Relaxed structures: Pm-3m Cu3Au(100) on Cmcm ZrSi(010)

5 cells of Cu3Au(100) on 5 of ZrSi(010), with [01-2] along [10-2]; the film is strained by +1.0% and +0.7% in the plane and −1.1% along its normal. The learned potential PET-MAD placed the film on the substrate, for up to three pairs of terminations. DFT then relaxed up to 6 Å on each side of the interface, with the rest of the substrate held and the rest of the film rigid, and the same atoms of each slab alone.

The interface (20 Au, 60 Cu, 30 Si and 30 Zr atoms), relaxed in r2SCAN+rVV10:
140
Lattice="-7.5011 3.7628 0 -3.7506 -7.5257 0 0 0 40.96" pbc="T T F"
Si -10.316 -3.765 6.573
Si -6.565 -3.765 6.573
Si -2.815 -3.765 6.573
Si -6.565 -0.002 6.573
Si -2.815 -0.002 6.573
Zr -4.69 -5.646 7.085
Zr -8.441 -1.883 7.085
Zr -4.69 -1.883 7.085
Zr -0.939 -1.883 7.085
Zr -4.69 1.879 7.085
Zr -10.314 -3.763 9.271
Zr -6.564 -3.763 9.271
Zr -2.813 -3.763 9.271
Zr -6.564 -0.001 9.271
Zr -2.813 -0.001 9.271
Si -4.689 -5.643 9.872
Si -8.44 -1.88 9.872
Si -4.689 -1.88 9.872
Si -0.938 -1.88 9.872
Si -4.689 1.882 9.872
Si -6.564 -5.644 11.433
Si -2.813 -5.644 11.433
Si -6.564 -1.881 11.433
Si -2.813 -1.881 11.433
Si -6.564 1.881 11.433
Zr -8.439 -3.763 12.105
Zr -4.688 -3.763 12.105
Zr -8.439 0 12.105
Zr -4.688 0 12.105
Zr -0.938 0 12.105
Zr -6.564 -5.644 14.183
Zr -2.813 -5.644 14.183
Zr -6.564 -1.881 14.183
Zr -2.813 -1.881 14.183
Zr -6.564 1.881 14.183
Si -8.439 -3.763 14.855
Si -4.688 -3.763 14.855
Si -8.439 0 14.855
Si -4.688 0 14.855
Si -0.938 0 14.855
Si -10.314 -3.762 16.388
Si -6.562 -3.763 16.403
Si -2.814 -3.762 16.406
Si -6.563 -0.001 16.406
Si -2.816 0.001 16.403
Zr -4.685 -5.646 17.078
Zr -8.436 -1.887 17.077
Zr -4.689 -1.881 17.102
Zr -0.942 -1.875 17.076
Zr -4.693 1.884 17.077
Zr -10.316 -3.761 19.107
Zr -6.56 -3.813 19.131
Zr -2.766 -3.765 19.133
Zr -6.615 0.005 19.132
Zr -2.819 0.053 19.13
Si -4.66 -5.606 19.876
Si -8.395 -1.911 19.881
Si -4.691 -1.879 19.907
Si -0.984 -1.849 19.877
Si -4.721 1.846 19.875
Cu -8.502 -3.797 21.319
Cu -10.282 -1.937 21.319
Cu -0.886 0.035 21.318
Cu -6.6 1.942 21.32
Cu -6.569 -5.644 21.437
Cu -8.443 0.004 21.442
Cu -3.763 -3.399 21.617
Cu -6.218 -2.81 21.617
Cu -3.182 -0.937 21.621
Cu -5.635 -0.361 21.621
Au -10.325 -3.758 23.268
Au -5.112 -4.582 23.414
Au -2.007 -2.289 23.42
Au -7.395 -1.465 23.423
Au -4.293 0.834 23.413
Cu -2.478 -4.838 23.538
Cu -7.654 -4.105 23.542
Cu -4.7 -1.877 23.514
Cu -1.748 0.354 23.536
Cu -6.926 1.086 23.537
Cu -3.946 -6.044 25.245
Cu -8.857 -2.635 25.247
Cu -5.459 2.292 25.248
Cu -8.049 2.647 25.245
Cu -6.577 -5.639 25.316
Cu -3.59 -3.376 25.271
Cu -6.195 -2.992 25.273
Cu -3.208 -0.759 25.27
Cu -5.813 -0.375 25.27
Cu -8.453 0.006 25.317
Cu -2.452 -4.886 27.12
Au -5.077 -4.509 27.12
Cu -7.703 -4.133 27.12
Au -10.328 -3.757 27.12
Au -2.077 -2.252 27.12
Cu -4.702 -1.875 27.12
Au -7.328 -1.499 27.12
Cu -1.702 0.383 27.12
Au -4.327 0.759 27.12
Cu -6.952 1.135 27.12
Cu -3.952 -6.014 28.963
Cu -6.577 -5.638 28.963
Cu -3.577 -3.38 28.963
Cu -6.202 -3.004 28.963
Cu -8.828 -2.628 28.963
Cu -0.577 -1.123 28.963
Cu -3.202 -0.746 28.963
Cu -5.827 -0.37 28.963
Cu -8.453 0.006 28.963
Cu -5.452 2.264 28.963
Cu -2.451 -4.886 30.795
Au -5.077 -4.51 30.784
Cu -7.702 -4.133 30.795
Au -10.327 -3.757 30.784
Au -2.076 -2.252 30.784
Cu -4.701 -1.875 30.795
Au -7.327 -1.499 30.784
Cu -1.701 0.382 30.795
Au -4.327 0.758 30.784
Cu -6.952 1.135 30.795
Cu -3.945 -6.012 32.626
Cu -6.577 -5.638 32.626
Cu -3.576 -3.38 32.626
Cu -6.195 -3.002 32.626
Cu -8.827 -2.628 32.626
Cu -0.576 -1.123 32.626
Cu -3.195 -0.744 32.626
Cu -5.827 -0.37 32.626
Cu -8.446 0.008 32.626
Cu -5.445 2.266 32.626
Cu -2.447 -4.886 34.323
Cu -7.698 -4.134 34.323
Cu -4.698 -1.876 34.323
Cu -1.697 0.382 34.323
Cu -6.948 1.135 34.323
Au -5.075 -4.512 34.463
Au -10.326 -3.759 34.463
Au -2.075 -2.254 34.463
Au -7.325 -1.501 34.463
Au -4.325 0.756 34.463

The strained slab of Pm-3m Cu3Au(100) alone (20 Au and 60 Cu atoms), relaxed in r2SCAN+rVV10:
80
Lattice="-7.5011 3.7628 0 -3.7506 -7.5257 0 0 0 25.92" pbc="T T F"
Cu -3.958 -6.012 6.45
Cu -6.583 -5.636 6.449
Cu -3.583 -3.378 6.449
Cu -6.208 -3.002 6.45
Cu -8.833 -2.626 6.449
Cu -0.582 -1.12 6.449
Cu -3.208 -0.744 6.45
Cu -5.833 -0.368 6.449
Cu -8.458 0.008 6.45
Cu -5.458 2.266 6.45
Cu -2.458 -4.883 8.238
Cu -7.708 -4.131 8.238
Cu -4.708 -1.873 8.238
Cu -1.707 0.385 8.238
Cu -6.958 1.137 8.238
Au -5.083 -4.507 8.258
Au -10.333 -3.754 8.258
Au -2.082 -2.249 8.258
Au -7.333 -1.497 8.258
Au -4.333 0.761 8.258
Cu -3.958 -6.012 10.135
Cu -6.583 -5.635 10.135
Cu -3.583 -3.377 10.135
Cu -6.208 -3.002 10.135
Cu -8.834 -2.625 10.135
Cu -0.583 -1.12 10.135
Cu -3.208 -0.744 10.135
Cu -5.833 -0.367 10.135
Cu -8.459 0.008 10.135
Cu -5.458 2.266 10.135
Cu -2.457 -4.883 12.016
Au -5.083 -4.506 12.016
Cu -7.708 -4.13 12.016
Au -10.334 -3.754 12.016
Au -2.082 -2.249 12.016
Cu -4.708 -1.872 12.016
Au -7.333 -1.496 12.016
Cu -1.707 0.385 12.016
Au -4.333 0.761 12.016
Cu -6.958 1.138 12.016
Cu -3.958 -6.012 13.859
Cu -6.583 -5.635 13.859
Cu -3.583 -3.378 13.859
Cu -6.208 -3.001 13.859
Cu -8.833 -2.625 13.859
Cu -0.582 -1.12 13.859
Cu -3.208 -0.744 13.859
Cu -5.833 -0.367 13.859
Cu -8.458 0.009 13.859
Cu -5.458 2.267 13.859
Cu -2.457 -4.883 15.691
Au -5.082 -4.507 15.68
Cu -7.707 -4.13 15.691
Au -10.333 -3.755 15.68
Au -2.082 -2.249 15.68
Cu -4.707 -1.872 15.691
Au -7.333 -1.497 15.68
Cu -1.706 0.385 15.691
Au -4.332 0.761 15.68
Cu -6.957 1.138 15.691
Cu -3.95 -6.009 17.521
Cu -6.582 -5.635 17.522
Cu -3.582 -3.378 17.522
Cu -6.201 -2.999 17.521
Cu -8.833 -2.625 17.522
Cu -0.581 -1.12 17.522
Cu -3.2 -0.741 17.521
Cu -5.832 -0.367 17.522
Cu -8.451 0.011 17.521
Cu -5.451 2.269 17.521
Cu -2.453 -4.883 19.219
Cu -7.704 -4.131 19.219
Cu -4.703 -1.873 19.219
Cu -1.703 0.385 19.219
Cu -6.954 1.137 19.219
Au -5.081 -4.509 19.359
Au -10.332 -3.756 19.359
Au -2.08 -2.251 19.359
Au -7.331 -1.499 19.359
Au -4.331 0.759 19.359

The interface (20 Au, 60 Cu, 30 Si and 30 Zr atoms), relaxed in r2SCAN+rVV10:
140
Lattice="-7.5011 3.7628 0 -3.7506 -7.5257 0 0 0 43.2" pbc="T T F"
Si -10.316 -3.765 7.606
Si -6.565 -3.765 7.606
Si -2.815 -3.765 7.606
Si -6.565 -0.002 7.606
Si -2.815 -0.002 7.606
Zr -4.69 -5.646 8.118
Zr -8.441 -1.883 8.118
Zr -4.69 -1.883 8.118
Zr -0.939 -1.883 8.118
Zr -4.69 1.879 8.118
Zr -10.314 -3.763 10.304
Zr -6.564 -3.763 10.304
Zr -2.813 -3.763 10.304
Zr -6.564 -0.001 10.304
Zr -2.813 -0.001 10.304
Si -4.689 -5.643 10.905
Si -8.44 -1.88 10.905
Si -4.689 -1.88 10.905
Si -0.938 -1.88 10.905
Si -4.689 1.882 10.905
Si -6.564 -5.644 12.466
Si -2.813 -5.644 12.466
Si -6.564 -1.881 12.466
Si -2.813 -1.881 12.466
Si -6.564 1.881 12.466
Zr -8.439 -3.763 13.138
Zr -4.688 -3.763 13.138
Zr -8.439 0 13.138
Zr -4.688 0 13.138
Zr -0.938 0 13.138
Zr -6.564 -5.644 15.216
Zr -2.813 -5.644 15.216
Zr -6.564 -1.881 15.216
Zr -2.813 -1.881 15.216
Zr -6.564 1.881 15.216
Si -8.439 -3.763 15.888
Si -4.688 -3.763 15.888
Si -8.439 0 15.888
Si -4.688 0 15.888
Si -0.938 0 15.888
Si -2.821 -3.76 17.431
Si -6.554 -0.004 17.44
Si -10.314 -3.758 17.476
Si -6.562 -3.752 17.462
Si -2.815 -0.007 17.452
Zr -8.434 1.882 18.046
Zr -4.701 -5.642 18.096
Zr -8.441 -1.879 18.065
Zr -4.688 -1.88 18.137
Zr -4.675 1.885 18.086
Zr -2.82 -3.785 20.147
Zr -6.578 -3.739 20.217
Zr -6.559 0.036 20.171
Zr -2.784 -0.014 20.198
Zr -10.326 -3.77 20.289
Si -8.424 -1.807 20.739
Si -8.466 1.807 20.69
Si -4.697 -5.634 20.813
Si -4.676 1.886 20.781
Si -4.673 -1.867 20.967
Cu -8.518 -0.063 22.506
Au -6.63 -5.732 22.619
Au -3.765 -3.525 22.805
Au -8.868 -2.853 22.841
Cu -3.945 -6.131 22.948
Au -0.675 -1.131 22.876
Cu -3.29 -0.933 22.905
Au -5.86 -0.536 22.866
Cu -5.623 2.097 22.882
Cu -6.286 -3.076 23.04
Cu -2.477 -4.959 24.616
Cu -2.158 -2.429 24.632
Cu -7.084 0.968 24.629
Cu -5.181 -4.676 24.695
Cu -7.758 -4.313 24.674
Cu -10.385 -3.885 24.703
Cu -7.442 -1.573 24.686
Cu -1.851 0.296 24.66
Cu -4.38 0.665 24.653
Cu -4.757 -2.003 24.774
Cu -4.029 -6.148 26.494
Au -6.664 -5.77 26.546
Au -3.64 -3.531 26.524
Cu -6.285 -3.135 26.512
Au -8.905 -2.749 26.505
Au -0.671 -1.253 26.483
Cu -3.281 -0.87 26.52
Au -5.918 -0.474 26.52
Cu -8.537 -0.115 26.533
Cu -5.54 2.137 26.504
Cu -2.534 -5.013 28.359
Cu -5.159 -4.636 28.359
Cu -7.785 -4.26 28.359
Cu -10.41 -3.884 28.359
Cu -2.159 -2.379 28.359
Cu -4.784 -2.002 28.359
Cu -7.41 -1.626 28.359
Cu -1.784 0.255 28.359
Cu -4.409 0.632 28.359
Cu -7.035 1.008 28.359
Cu -4.034 -6.142 30.203
Au -6.66 -5.765 30.203
Au -3.659 -3.508 30.203
Cu -6.285 -3.131 30.203
Au -8.91 -2.755 30.203
Au -0.659 -1.25 30.203
Cu -3.284 -0.874 30.203
Au -5.91 -0.497 30.203
Cu -8.535 -0.121 30.203
Cu -5.535 2.137 30.203
Cu -2.539 -5.017 32.034
Cu -5.16 -4.638 32.034
Cu -7.79 -4.265 32.034
Cu -10.41 -3.885 32.034
Cu -2.159 -2.38 32.034
Cu -4.789 -2.007 32.034
Cu -7.41 -1.627 32.034
Cu -1.789 0.251 32.034
Cu -4.41 0.63 32.034
Cu -7.039 1.003 32.034
Cu -4.033 -6.143 33.882
Au -6.658 -5.766 33.874
Au -3.657 -3.509 33.874
Cu -6.284 -3.132 33.882
Au -8.908 -2.756 33.874
Au -0.657 -1.251 33.874
Cu -3.283 -0.875 33.882
Au -5.908 -0.498 33.874
Cu -8.534 -0.122 33.882
Cu -5.534 2.136 33.882
Cu -2.532 -5.014 35.656
Cu -5.158 -4.64 35.657
Cu -7.783 -4.262 35.656
Cu -10.408 -3.887 35.657
Cu -2.157 -2.382 35.657
Cu -4.782 -2.004 35.656
Cu -7.408 -1.63 35.657
Cu -1.782 0.254 35.656
Cu -4.407 0.628 35.657
Cu -7.033 1.006 35.656

The strained slab of Pm-3m Cu3Au(100) alone (20 Au and 60 Cu atoms), relaxed in r2SCAN+rVV10:
80
Lattice="-7.5011 3.7628 0 -3.7506 -7.5257 0 0 0 25.92" pbc="T T F"
Au -6.659 -5.758 6.456
Au -3.658 -3.5 6.456
Au -8.909 -2.747 6.456
Au -0.658 -1.242 6.456
Au -5.908 -0.49 6.456
Cu -4.033 -6.134 6.572
Cu -6.284 -3.124 6.572
Cu -3.283 -0.866 6.572
Cu -8.534 -0.113 6.572
Cu -5.533 2.144 6.572
Cu -2.533 -5.005 8.3
Cu -5.158 -4.628 8.3
Cu -7.784 -4.252 8.3
Cu -10.409 -3.876 8.3
Cu -2.158 -2.371 8.3
Cu -4.783 -1.995 8.3
Cu -7.409 -1.618 8.3
Cu -1.783 0.263 8.3
Cu -4.408 0.639 8.3
Cu -7.034 1.016 8.3
Cu -4.033 -6.133 10.152
Au -6.659 -5.757 10.19
Au -3.658 -3.499 10.19
Cu -6.284 -3.123 10.152
Au -8.909 -2.747 10.19
Au -0.658 -1.242 10.19
Cu -3.283 -0.865 10.152
Au -5.909 -0.489 10.19
Cu -8.534 -0.113 10.152
Cu -5.533 2.145 10.152
Cu -2.533 -5.004 12.06
Cu -5.159 -4.628 12.06
Cu -7.784 -4.252 12.06
Cu -10.409 -3.875 12.06
Cu -2.158 -2.37 12.06
Cu -4.784 -1.994 12.06
Cu -7.409 -1.618 12.06
Cu -1.783 0.264 12.06
Cu -4.408 0.64 12.06
Cu -7.034 1.016 12.06
Cu -4.033 -6.133 13.904
Au -6.659 -5.757 13.904
Au -3.658 -3.499 13.904
Cu -6.284 -3.123 13.904
Au -8.909 -2.747 13.904
Au -0.658 -1.241 13.904
Cu -3.283 -0.865 13.904
Au -5.909 -0.489 13.904
Cu -8.534 -0.113 13.904
Cu -5.534 2.145 13.904
Cu -2.538 -5.009 15.735
Cu -5.159 -4.629 15.735
Cu -7.789 -4.256 15.735
Cu -10.409 -3.877 15.735
Cu -2.158 -2.371 15.735
Cu -4.788 -1.998 15.735
Cu -7.409 -1.619 15.735
Cu -1.788 0.259 15.735
Cu -4.409 0.639 15.735
Cu -7.038 1.012 15.735
Cu -4.032 -6.134 17.583
Au -6.657 -5.758 17.576
Au -3.656 -3.5 17.576
Cu -6.283 -3.124 17.583
Au -8.907 -2.748 17.576
Au -0.656 -1.242 17.576
Cu -3.282 -0.866 17.583
Au -5.907 -0.49 17.576
Cu -8.533 -0.114 17.583
Cu -5.533 2.144 17.583
Cu -2.531 -5.006 19.358
Cu -5.157 -4.631 19.358
Cu -7.782 -4.253 19.358
Cu -10.407 -3.879 19.358
Cu -2.156 -2.374 19.358
Cu -4.781 -1.996 19.358
Cu -7.407 -1.621 19.358
Cu -1.781 0.262 19.358
Cu -4.407 0.637 19.358
Cu -7.032 1.015 19.358
